Relaxed point defects in As2Se3 (P21/c)

Each is one defect in a periodic cell, named by the atoms that it adds and removes. Nearby atoms may have rearranged, and its site needn't be the most stable one. Unless it was free, the lattice is the bulk crystal's, which may come from another functional.

One interstitial Sb atom (As24SbSe36, charge -3), loosely relaxed in r2SCAN+rVV10:
61
Lattice="0 10.0007 0 0.1046 0 12.0851 12.9803 0 0.0072" pbc="T T T"
As 8.341 6.745 0.211
As 12.797 6.432 0.294
Se 4.787 8.975 1.208
Se 12.867 8.629 1.305
Se 8.993 8.795 1.256
Se 1.925 1.726 1.496
Se 10.541 2.035 1.505
Se 6.305 2.285 1.494
Sb 3.337 6.75 1.757
Se 1.096 5.111 1.9
Se 6.76 5.97 1.888
Se 10.531 5.596 1.957
As 6.313 8.18 2.837
As 1.643 8.505 2.904
As 10.372 7.706 2.976
As 0.458 2.753 3.218
As 4.866 3.173 3.23
As 9.252 3.17 3.25
Se 4.342 1.014 4.185
Se 8.604 0.995 4.264
Se 12.881 0.648 4.466
Se 0.641 7.013 4.551
Se 4.817 7.214 4.569
Se 8.783 6.953 4.719
Se 1.988 3.75 4.861
Se 10.935 3.805 4.852
Se 6.419 3.95 4.918
As 2.796 1.751 5.911
As 7.079 1.862 5.927
As 11.372 1.738 6.009
As 10.339 8.191 6.147
As 6.307 8.311 6.18
As 1.778 8.359 6.201
Se 11.012 6.172 7.217
Se 2.589 6.378 7.295
Se 6.659 6.302 7.399
Se 4.124 3.019 7.528
Se 8.493 3.073 7.541
Se 12.83 2.915 7.6
Se 13.038 9.148 7.729
Se 4.77 9.391 7.761
Se 8.909 9.166 7.878
As 12.53 7.089 8.908
As 4.064 7.409 8.944
As 8.385 7.099 9.002
As 2.875 1.744 9.215
As 7.054 2.076 9.249
As 11.394 1.887 9.289
Se 2.177 3.816 10.216
Se 6.486 4.217 10.236
Se 10.903 4.043 10.289
Se 2.5 8.638 10.319
Se 11.12 8.012 10.521
Se 6.981 8.047 10.718
Se 12.89 0.938 10.889
Se 8.577 1.257 10.947
Se 4.484 1.227 10.956
As 2.312 6.59 11.476
As 4.937 3.383 11.933
As 0.667 2.987 11.971
As 9.321 3.309 11.965

One interstitial Sb atom (As24SbSe36, charge -1), relaxed in r2SCAN+rVV10:
61
Lattice="0 10.0007 0 0.1046 0 12.0851 12.9803 0 0.0072" pbc="T T T"
As 12.256 6.928 0.051
As 8.29 7.06 0.075
Se 4.44 8.845 1.222
Se 0.01 8.883 1.235
Se 8.888 9.071 1.22
Se 1.842 1.922 1.47
Se 6.183 2.018 1.52
Se 10.519 2.213 1.497
Se 3.771 5.324 1.756
Sb 1.227 5.418 1.777
Se 10.805 6.004 1.82
Se 6.854 6.159 1.828
As 1.436 7.822 2.897
As 10.38 8.133 2.895
As 6.058 8.193 2.89
As 0.474 3.038 3.214
As 4.689 2.828 3.266
As 9.175 3.198 3.271
Se 8.578 1.059 4.231
Se 4.177 0.712 4.317
Se 12.895 0.752 4.418
Se 4.673 7.029 4.538
Se 8.901 7.139 4.57
Se 13.002 7.038 4.716
Se 2.07 3.753 4.859
Se 6.223 3.826 4.884
Se 10.844 3.886 4.87
As 2.593 1.661 5.937
As 7.025 1.838 5.942
As 11.387 1.777 5.947
As 10.349 8.349 6.15
As 1.499 8.283 6.189
As 5.954 8.266 6.218
Se 6.756 6.245 7.229
Se 2.06 6.176 7.251
Se 10.907 6.292 7.266
Se 4.048 2.884 7.511
Se 8.384 3.094 7.548
Se 12.772 3.019 7.574
Se 8.813 9.225 7.815
Se 4.35 8.957 7.902
Se 0.089 9.234 7.926
As 3.795 6.778 8.8
As 8.308 7.12 8.867
As 12.41 7.153 8.955
As 2.698 1.792 9.219
As 11.304 2.029 9.244
As 6.977 2.058 9.263
Se 2.194 3.92 10.256
Se 6.269 4.107 10.297
Se 10.765 4.17 10.264
Se 10.953 8.27 10.535
Se 6.946 8.238 10.56
Se 4.325 0.905 10.771
Se 2.588 7.609 10.75
Se 12.829 1.091 10.866
Se 8.562 1.31 10.946
As 4.743 2.986 11.932
As 0.591 3.138 11.911
As 9.198 3.386 11.957
As 4.532 6.823 12.03

One interstitial Sb atom (As24SbSe36, charge +1), loosely relaxed in r2SCAN+rVV10:
61
Lattice="0 10.0007 0 0.1046 0 12.0851 12.9803 0 0.0072" pbc="T T T"
As 12.318 6.631 0.175
As 8.061 6.674 0.199
As 3.612 6.549 0.354
Sb 3.144 9.21 0.713
Se 5.622 9.609 1.107
Se 8.877 8.715 1.207
Se 12.844 8.679 1.297
Se 10.574 1.972 1.44
Se 6.288 2.8 1.421
Se 1.941 2.185 1.462
Se 1.986 5.72 1.913
Se 10.855 5.749 1.917
Se 6.492 6.111 1.967
As 1.468 7.828 2.931
As 10.338 7.871 2.954
As 6.397 8.289 2.979
As 0.411 3.011 3.202
As 9.208 3.013 3.178
As 4.75 3.318 3.232
Se 4.265 1.058 4.017
Se 12.907 0.823 4.126
Se 8.529 0.907 4.127
Se 4.624 7.383 4.464
Se 8.891 6.89 4.663
Se 0.158 6.919 4.753
Se 10.776 3.697 4.89
Se 1.929 3.781 4.91
Se 6.418 3.891 4.883
As 2.731 1.695 5.79
As 7.035 1.78 5.844
As 11.393 1.605 5.882
As 10.298 8.163 6.23
As 5.986 8.39 6.219
As 1.644 8.178 6.266
Se 2.425 6.12 7.232
Se 6.484 6.25 7.216
Se 10.965 6.097 7.253
Se 12.808 2.798 7.498
Se 4.088 2.886 7.458
Se 8.495 2.943 7.455
Se 0.132 8.985 7.982
Se 8.806 8.988 7.962
Se 4.424 9.111 7.96
As 4.085 6.882 8.823
As 8.15 6.865 8.894
As 12.495 6.855 8.951
As 11.395 1.804 9.229
As 2.681 1.869 9.17
As 7.081 1.945 9.177
Se 2.036 3.995 10.096
Se 6.476 4.12 10.075
Se 10.853 3.97 10.152
Se 2.456 7.741 10.61
Se 11.041 7.848 10.639
Se 6.808 7.91 10.653
Se 4.399 1.247 10.816
Se 12.957 1.074 10.948
Se 8.587 1.178 10.909
As 4.862 3.468 11.783
As 0.558 3.207 11.869
As 9.329 3.225 11.899

One interstitial Sb atom (As24SbSe36, charge +3), loosely relaxed in r2SCAN+rVV10:
61
Lattice="0 10.0007 0 0.1046 0 12.0851 12.9803 0 0.0072" pbc="T T T"
Sb 2.195 0.003 0.041
As 8.113 6.74 0.149
As 3.889 6.64 0.194
As 12.402 6.753 0.19
Se 4.606 8.798 1.078
Se 8.715 8.797 1.202
Se 6.245 2.024 1.446
Se 12.952 8.772 1.44
Se 10.599 2.021 1.469
Se 1.955 2.361 1.531
Se 2.34 5.936 1.923
Se 6.533 5.909 1.859
Se 10.898 5.909 1.897
As 6.101 8 2.943
As 10.234 8.015 2.912
As 1.741 7.995 3.008
As 9.203 3.042 3.184
As 4.867 3.071 3.192
As 0.258 3.12 3.304
Se 4.205 0.948 4.127
Se 8.627 0.924 4.179
Se 12.906 0.89 4.178
Se 4.62 7.044 4.597
Se 8.852 6.977 4.627
Se 0.326 7.021 4.683
Se 6.438 3.796 4.871
Se 10.83 3.784 4.853
Se 1.935 3.852 4.872
As 2.662 1.762 5.81
As 7.123 1.749 5.904
As 11.387 1.687 5.909
As 10.286 8.225 6.204
As 6.034 8.295 6.19
As 1.764 8.241 6.281
Se 2.48 6.151 7.227
Se 11.001 6.181 7.227
Se 6.568 6.195 7.253
Se 4.098 2.983 7.409
Se 8.561 2.984 7.486
Se 12.801 2.952 7.498
Se 4.515 9.122 7.91
Se 8.791 9.05 7.932
Se 0.221 9.058 7.967
As 4.167 6.898 8.779
As 8.209 6.927 8.911
As 12.548 6.934 8.915
As 2.648 2.047 9.069
As 7.178 1.948 9.196
As 11.357 1.972 9.173
Se 2.093 4.107 10.171
Se 6.505 4.058 10.202
Se 10.898 4.066 10.239
Se 2.499 7.694 10.571
Se 6.822 7.954 10.632
Se 11.146 7.961 10.65
Se 4.406 1.225 10.656
Se 8.705 1.181 10.901
Se 12.878 1.195 11.026
As 4.995 3.247 11.913
As 9.319 3.236 11.948
As 0.551 3.373 11.898

One interstitial Sb atom (As24SbSe36, charge +5), relaxed in r2SCAN+rVV10:
61
Lattice="0 10.0007 0 0.1046 0 12.0851 12.9803 0 0.0072" pbc="T T T"
As 3.694 6.6 0.024
As 12.609 6.793 0.227
As 8.5 6.544 0.304
Se 5.271 8.402 0.657
Se 8.983 8.735 1.171
Sb 3.395 0.63 1.278
Se 0.14 8.909 1.263
Se 5.735 2.044 1.435
Se 10.571 1.99 1.469
Se 1.885 2.791 1.473
Se 11.125 5.941 1.97
Se 2.407 6.137 1.986
Se 7.095 5.644 2.064
As 10.529 8.102 2.902
As 6.614 7.767 3.023
As 1.68 8.213 2.979
As 9.144 2.967 3.171
As 0.111 3.253 3.359
As 4.66 3.271 3.407
Se 12.832 0.979 4.119
Se 8.55 0.875 4.187
Se 4.115 1.04 4.186
Se 4.885 7.062 4.563
Se 9.014 7.061 4.598
Se 0.328 7.104 4.652
Se 6.385 3.813 4.947
Se 10.755 3.781 4.867
Se 1.819 3.931 4.94
As 7.047 1.711 5.906
As 11.345 1.688 5.929
As 2.407 1.791 5.853
As 10.398 8.362 6.172
As 1.763 8.277 6.268
As 6.177 8.328 6.251
Se 2.482 6.209 7.208
Se 6.865 6.24 7.266
Se 10.7 6.252 7.432
Se 3.917 2.876 7.458
Se 8.498 2.885 7.503
Se 12.712 2.942 7.539
Se 4.579 9.137 7.892
Se 8.93 9.23 7.902
Se 0.169 9.045 7.954
As 8.599 7.002 8.724
As 4.01 7.016 8.877
As 12.603 6.945 8.971
As 2.404 1.956 9.122
As 7.068 1.888 9.201
As 11.313 1.865 9.252
Se 1.96 4.126 10.053
Se 6.498 4.06 10.106
Se 10.735 4.015 10.214
Se 2.49 7.98 10.595
Se 4.216 1.236 10.741
Se 11.273 7.964 10.704
Se 8.574 1.089 10.919
Se 12.917 1.194 10.966
Se 6.844 7.606 11.008
As 4.802 3.436 11.644
As 0.367 3.408 11.739
As 9.224 3.14 11.951

One interstitial Sb atom (As24SbSe36, charge -2, atomic moments summing to 0.6 μB), loosely relaxed in r2SCAN+rVV10:
61
Lattice="0 10.0007 0 0.1046 0 12.0851 12.9803 0 0.0072" pbc="T T T"
As 8.306 6.735 0.202
As 12.764 6.491 0.361
Se 8.955 8.798 1.237
Se 4.815 9.008 1.204
Se 12.848 8.691 1.326
Se 1.941 1.724 1.507
Se 10.549 2.013 1.511
Se 6.311 2.277 1.495
Sb 3.273 6.864 1.694
Se 1.129 5.12 1.889
Se 10.585 5.657 1.931
Se 6.737 5.968 1.894
As 6.321 8.176 2.843
As 1.616 8.576 2.932
As 10.353 7.759 2.972
As 0.464 2.752 3.227
As 4.866 3.167 3.227
As 9.254 3.135 3.253
Se 4.34 1.015 4.193
Se 8.609 1 4.272
Se 12.87 0.667 4.49
Se 0.633 7.044 4.543
Se 4.796 7.213 4.538
Se 8.809 6.931 4.712
Se 10.943 3.82 4.834
Se 1.992 3.761 4.855
Se 6.423 3.948 4.911
As 2.799 1.767 5.918
As 7.077 1.873 5.938
As 11.365 1.774 6.023
As 10.364 8.162 6.157
As 6.29 8.312 6.165
As 1.776 8.361 6.215
Se 11.035 6.129 7.215
Se 2.586 6.371 7.285
Se 6.616 6.287 7.374
Se 4.13 3.037 7.532
Se 8.496 3.089 7.54
Se 12.843 2.92 7.61
Se 4.761 9.389 7.741
Se 13.027 9.115 7.759
Se 8.928 9.097 7.908
As 12.569 7.019 8.883
As 4.073 7.401 8.921
As 8.328 7.026 8.988
As 2.892 1.75 9.212
As 7.067 2.079 9.248
As 11.392 1.908 9.292
Se 2.152 3.794 10.221
Se 6.5 4.214 10.243
Se 10.933 4.049 10.32
Se 2.512 8.659 10.301
Se 11.181 7.878 10.571
Se 6.956 8.017 10.706
Se 12.874 0.922 10.887
Se 4.504 1.225 10.949
Se 8.594 1.255 10.941
As 2.283 6.611 11.427
As 4.95 3.374 11.938
As 0.66 2.951 11.977
As 9.331 3.295 11.98

One interstitial Sb atom (As24SbSe36, atomic moments summing to 0.6 μB), loosely relaxed in r2SCAN+rVV10:
61
Lattice="0 10.0007 0 0.1046 0 12.0851 12.9803 0 0.0072" pbc="T T T"
As 8.274 7.038 0.082
As 12.272 6.976 0.085
Se 4.467 8.89 1.221
Se 12.959 8.961 1.228
Se 8.873 9.068 1.197
Se 1.839 1.892 1.492
Se 6.197 2.049 1.518
Se 10.485 2.201 1.492
Se 3.758 5.33 1.755
Se 10.793 6.025 1.805
Se 6.847 6.139 1.832
Sb 1.257 5.49 1.889
As 1.473 7.978 2.843
As 10.352 8.145 2.885
As 6.081 8.187 2.885
As 0.404 2.862 3.243
As 4.707 2.852 3.271
As 9.127 3.179 3.254
Se 8.548 1.044 4.221
Se 4.21 0.728 4.312
Se 12.801 0.755 4.366
Se 4.678 7.04 4.527
Se 8.903 7.12 4.567
Se 0.098 7.085 4.657
Se 1.994 3.694 4.864
Se 6.233 3.834 4.892
Se 10.789 3.876 4.873
As 2.649 1.649 5.95
As 7.013 1.832 5.944
As 11.309 1.803 5.97
As 1.596 8.25 6.2
As 5.968 8.266 6.215
As 10.339 8.328 6.155
Se 2.13 6.14 7.228
Se 6.74 6.231 7.222
Se 10.933 6.269 7.239
Se 4.041 2.897 7.523
Se 8.39 3.087 7.537
Se 12.744 3.003 7.565
Se 8.828 9.184 7.85
Se 4.366 8.961 7.9
Se 0.152 9.179 7.93
As 3.83 6.786 8.812
As 8.286 7.072 8.873
As 12.47 7.086 8.917
As 2.682 1.804 9.234
As 6.984 2.048 9.244
As 11.28 2.041 9.257
Se 2.17 3.926 10.279
Se 6.288 4.104 10.271
Se 10.765 4.178 10.277
Se 11.01 8.199 10.527
Se 6.929 8.213 10.559
Se 2.596 7.664 10.732
Se 4.314 0.937 10.787
Se 12.808 1.125 10.889
Se 8.552 1.31 10.94
As 4.778 3.016 11.916
As 0.582 3.141 11.944
As 9.181 3.388 11.954
As 4.516 6.873 12.041

One interstitial Sb atom (As24SbSe36, charge +2, atomic moments summing to 0.5 μB), loosely relaxed in r2SCAN+rVV10:
61
Lattice="0 10.0007 0 0.1046 0 12.0851 12.9803 0 0.0072" pbc="T T T"
Sb 2.161 0.007 0.053
As 8.147 6.711 0.162
As 12.396 6.755 0.178
As 3.94 6.631 0.268
Se 4.655 8.744 1.197
Se 8.749 8.781 1.206
Se 10.598 2.029 1.438
Se 12.916 8.793 1.42
Se 6.261 2.018 1.454
Se 1.885 2.408 1.456
Se 6.699 5.813 1.923
Se 2.311 5.937 1.938
Se 10.913 5.894 1.898
As 10.263 7.998 2.924
As 6.195 7.932 2.95
As 1.718 8.023 2.974
As 9.186 3.026 3.16
As 4.86 3.065 3.175
As 0.271 3.132 3.287
Se 4.197 0.938 4.108
Se 8.609 0.903 4.158
Se 12.903 0.91 4.168
Se 4.64 7.029 4.593
Se 0.326 7.042 4.681
Se 8.9 6.965 4.655
Se 10.782 3.79 4.841
Se 6.419 3.794 4.864
Se 1.958 3.853 4.856
As 2.674 1.765 5.81
As 7.098 1.736 5.875
As 11.38 1.716 5.907
As 10.309 8.243 6.222
As 6.036 8.269 6.19
As 1.765 8.246 6.281
Se 2.468 6.16 7.244
Se 11.021 6.195 7.234
Se 6.609 6.193 7.266
Se 4.108 2.967 7.418
Se 8.507 2.997 7.457
Se 12.769 2.969 7.498
Se 4.523 9.094 7.926
Se 8.804 9.064 7.947
Se 0.233 9.062 7.981
As 4.157 6.881 8.809
As 8.228 6.939 8.935
As 12.565 6.936 8.932
As 2.685 2.009 9.112
As 7.146 1.963 9.185
As 11.24 2.05 9.152
Se 2.123 4.101 10.151
Se 6.503 4.074 10.201
Se 10.721 4.164 10.179
Se 2.563 7.65 10.649
Se 11.142 7.97 10.644
Se 4.435 1.207 10.696
Se 6.827 7.943 10.664
Se 8.675 1.195 10.896
Se 12.848 1.24 10.879
As 0.494 3.377 11.811
As 5.013 3.244 11.924
As 9.278 3.262 11.94

One interstitial Sb atom (As24SbSe36, charge +4, atomic moments summing to 0.7 μB), loosely relaxed in r2SCAN+rVV10:
61
Lattice="0 10.0007 0 0.1046 0 12.0851 12.9803 0 0.0072" pbc="T T T"
Sb 2.168 0 0.007
As 3.847 6.643 0.221
As 8.116 6.746 0.178
As 12.427 6.726 0.199
Se 4.49 8.817 1.108
Se 8.733 8.807 1.211
Se 6.243 2.031 1.417
Se 10.585 2.036 1.448
Se 0.063 8.76 1.436
Se 1.97 2.304 1.515
Se 2.337 5.847 1.946
Se 6.489 5.946 1.862
Se 10.936 5.931 1.927
As 10.257 8.044 2.919
As 1.802 7.926 3.034
As 6.073 8.025 2.959
As 9.178 3.042 3.166
As 4.872 3.077 3.169
As 0.23 3.103 3.306
Se 4.213 0.958 4.108
Se 8.599 0.924 4.154
Se 12.881 0.873 4.168
Se 8.878 6.996 4.625
Se 4.637 7.051 4.627
Se 0.331 7.043 4.708
Se 10.839 3.78 4.821
Se 1.921 3.842 4.858
Se 6.438 3.816 4.854
As 2.652 1.745 5.789
As 11.36 1.671 5.89
As 7.11 1.759 5.883
As 10.307 8.235 6.215
As 6.055 8.321 6.212
As 1.782 8.253 6.305
Se 2.513 6.156 7.237
Se 10.981 6.181 7.249
Se 6.577 6.215 7.281
Se 4.103 2.955 7.388
Se 12.778 2.944 7.473
Se 8.539 2.995 7.477
Se 4.536 9.12 7.936
Se 8.816 9.06 7.947
Se 0.22 9.036 7.988
As 4.2 6.892 8.792
As 8.237 6.945 8.939
As 12.545 6.915 8.935
As 11.344 1.967 9.141
As 2.628 2.073 9.059
As 7.159 1.944 9.18
Se 2.099 4.152 10.149
Se 10.923 4.042 10.242
Se 6.483 4.056 10.175
Se 2.465 7.695 10.58
Se 4.37 1.237 10.654
Se 6.832 7.953 10.658
Se 11.169 7.961 10.683
Se 8.683 1.186 10.89
Se 12.93 1.178 10.993
As 9.299 3.243 11.93
As 4.988 3.269 11.902
As 0.587 3.354 11.872
